Relaxed surfaces of TaBe3 (R-3m)

Miller indices refer to the conventional cell with roughly a = 4.5 Å, c = 20.9 Å. A slab's termination, or an adsorbate's site, needn't be the most stable one. Unless it was free, the lattice is the bulk crystal's, which may come from another functional.

A (0001) slab (18 Be and 6 Ta atoms), relaxed in r2SCAN with the first 11 atoms held:
24
Lattice="4.5464 0 0 -2.2732 3.9373 0 0 0 27.1432" pbc="T T F"
Be 1.115 0.644 11.014
Be 3.431 0.644 11.014
Be 2.273 2.65 11.014
Be 0 0 12.736
Be 2.273 1.312 12.685
Ta 0 2.625 12.711
Be 1.158 0.669 14.407
Be 3.388 0.669 14.407
Be 2.273 2.6 14.407
Ta 0 2.625 15.634
Be 0 0 16.189
Be 2.273 0.01 7.532
Be 1.145 1.964 7.532
Be 3.401 1.964 7.532
Ta 0 0 8.655
Be 2.273 1.312 9.256
Ta 0 2.625 9.724
Ta 2.273 1.312 16.735
Be 0 1.33 18.02
Be -1.122 3.273 18.02
Be 1.122 3.273 18.02
Ta 2.273 1.312 19.493
Be 0 0 19.809
Be 0 2.625 19.836

A (01-12) slab (27 Be and 9 Ta atoms), relaxed in r2SCAN:
36
Lattice="4.5464 0 0 0 7.4358 0 0 0 24.777" pbc="T T F"
Be 2.273 0.259 7.525
Be 1.118 2.085 7.571
Be 3.428 2.085 7.571
Ta 0 4.749 7.702
Be 2.273 5.796 8.2
Be 2.273 3.696 8.656
Ta 0 7.362 8.741
Be 2.273 1.545 9.343
Ta 0 2.771 9.667
Be 1.102 5.126 9.953
Be 3.445 5.126 9.953
Be 2.273 6.933 9.984
Be 1.146 0.902 11.145
Be 3.401 0.902 11.145
Be 0 6.521 11.209
Ta 2.273 3.291 11.357
Be 0 4.446 11.768
Be 0 2.328 12.389
Ta 2.273 6.046 12.389
Be 0 0.21 13.009
Ta 2.273 1.365 13.42
Be 1.146 3.754 13.632
Be 3.401 3.754 13.632
Be 0 5.571 13.568
Be 2.273 5.159 14.793
Be 1.102 6.966 14.824
Be 3.445 6.966 14.824
Ta 0 1.885 15.11
Be 2.273 3.111 15.434
Ta 0 4.73 16.036
Be 2.273 0.96 16.121
Be 2.273 6.296 16.577
Ta 0 7.343 17.075
Be 1.118 2.571 17.206
Be 3.428 2.571 17.206
Be 2.273 4.397 17.252

A (10-11) slab (54 Be and 18 Ta atoms), relaxed in r2SCAN:
72
Lattice="4.5464 0 0 0 14.1596 0 0 0 26.5072" pbc="T T F"
Be 0 10.374 7.694
Be 1.122 5.221 7.936
Be 3.424 5.221 7.936
Be 1.167 12.223 7.903
Be 3.38 12.223 7.903
Be 0 7.061 8.161
Be 2.273 14.047 8.214
Ta 0 2.902 8.774
Ta 2.273 9.971 8.789
Be 2.273 1.729 9.122
Be 0 8.819 9.171
Ta 0 0.005 9.415
Ta 2.273 7.083 9.432
Be 0 5.426 9.722
Be 2.273 12.489 9.725
Ta 2.273 4.178 9.895
Ta 0 11.277 9.936
Be 2.273 0.228 10.696
Be 0 7.33 10.705
Be 1.134 2.051 10.969
Be 3.412 2.051 10.969
Be 1.144 9.127 11.001
Be 3.402 9.127 11.001
Be 0 3.893 11.302
Be 2.273 10.983 11.324
Be 1.164 5.774 11.636
Be 3.383 5.774 11.636
Be 1.112 12.863 11.654
Be 3.435 12.863 11.654
Be 0 0.514 11.959
Be 2.273 7.597 11.986
Ta 2.273 3.594 12.713
Ta 0 10.685 12.729
Be 0 2.405 12.953
Be 2.273 9.499 12.968
Ta 2.273 0.73 13.254
Ta 0 7.81 13.254
Be 2.273 6.121 13.54
Be 0 13.215 13.554
Ta 0 4.935 13.778
Ta 2.273 12.026 13.794
Be 0 0.945 14.548
Be 2.273 8.022 14.522
Be 1.112 2.756 14.853
Be 3.435 2.756 14.853
Be 1.164 9.845 14.871
Be 3.383 9.845 14.871
Be 2.273 4.637 15.184
Be 0 11.726 15.205
Be 1.144 6.492 15.506
Be 3.402 6.492 15.506
Be 1.134 13.568 15.538
Be 3.412 13.568 15.538
Be 2.273 1.232 15.812
Be 0 8.289 15.802
Ta 0 4.343 16.572
Ta 2.273 11.442 16.612
Be 2.273 3.13 16.782
Be 0 10.193 16.785
Ta 0 1.454 17.092
Ta 2.273 8.537 17.075
Be 0 6.8 17.336
Be 2.273 13.891 17.386
Ta 2.273 5.649 17.718
Ta 0 12.717 17.733
Be 2.273 1.572 18.293
Be 0 8.558 18.346
Be 1.167 3.396 18.604
Be 3.38 3.396 18.604
Be 1.122 10.398 18.571
Be 3.424 10.398 18.571
Be 0 5.246 18.814

A (11-26) slab (54 Be and 18 Ta atoms), relaxed in r2SCAN:
72
Lattice="7.8747 0 0 2.6249 8.3109 0 0 0 26.3644" pbc="T T F"
Be 7.854 2.491 7.642
Ta 3.953 3.718 8.15
Be 5.919 1.967 8.417
Be 5.314 8.156 8.415
Be 1.908 1.91 8.455
Be 9.141 4.062 8.497
Be 4.534 6.201 8.532
Be 8.617 6.195 8.489
Be 7.867 8.174 8.457
Ta 0.025 -0.001 8.577
Ta 6.522 4.639 8.684
Be 3.936 1.369 9.335
Be 2.642 5.63 9.373
Ta 7.848 2.473 10.049
Be 1.98 0.786 10.301
Be 5.92 0.754 10.332
Be 5.24 2.903 10.3
Be 4.572 5.004 10.321
Ta 6.562 7.031 10.329
Be 9.197 7.009 10.342
Be 8.52 4.994 10.359
Be 3.933 7.043 10.383
Ta 2.647 3.35 10.565
Be 7.849 0.165 11.251
Be 6.577 4.406 11.284
Ta 3.933 1.192 11.942
Be 1.316 1.67 12.235
Be 8.53 3.793 12.236
Be 5.216 5.806 12.201
Be 7.896 5.851 12.23
Be 4.611 7.856 12.237
Be 8.54 7.867 12.206
Be 4.576 3.763 12.264
Ta 2.626 5.809 12.274
Ta 6.554 2.13 12.536
Be 2.643 3.175 13.188
Be 6.544 7.229 13.176
Ta 2.633 8.274 13.828
Be 5.247 0.423 14.129
Be 4.576 2.548 14.127
Ta 6.561 4.595 14.09
Be 9.166 4.553 14.134
Be 4.611 6.641 14.1
Be 8.532 6.611 14.128
Be 8.522 2.537 14.159
Be 3.971 4.598 14.163
Ta 2.629 0.902 14.423
Be 6.588 1.929 15.113
Be 2.61 5.998 15.08
Ta 6.54 7.054 15.799
Be 0.642 1.339 16.033
Ta 2.625 3.373 16.035
Be 5.254 3.361 15.981
Be 7.865 3.395 16.023
Be 4.615 5.4 16.044
Be 8.541 5.41 16.005
Be 4.582 1.307 16.064
Be 3.947 7.501 16.064
Ta 9.214 7.931 16.316
Be 2.627 0.724 17.029
Be 6.545 4.774 16.992
Ta 2.666 5.766 17.68
Ta 6.537 2.094 17.787
Be 4.653 4.203 17.833
Be 0.643 0.126 17.948
Be 4.654 0.184 17.909
Be 1.321 2.23 17.907
Be 3.873 2.248 17.95
Be 8.444 4.209 17.875
Be 7.92 6.342 17.867
Ta 5.234 6.686 18.214
Be 9.208 7.913 18.723
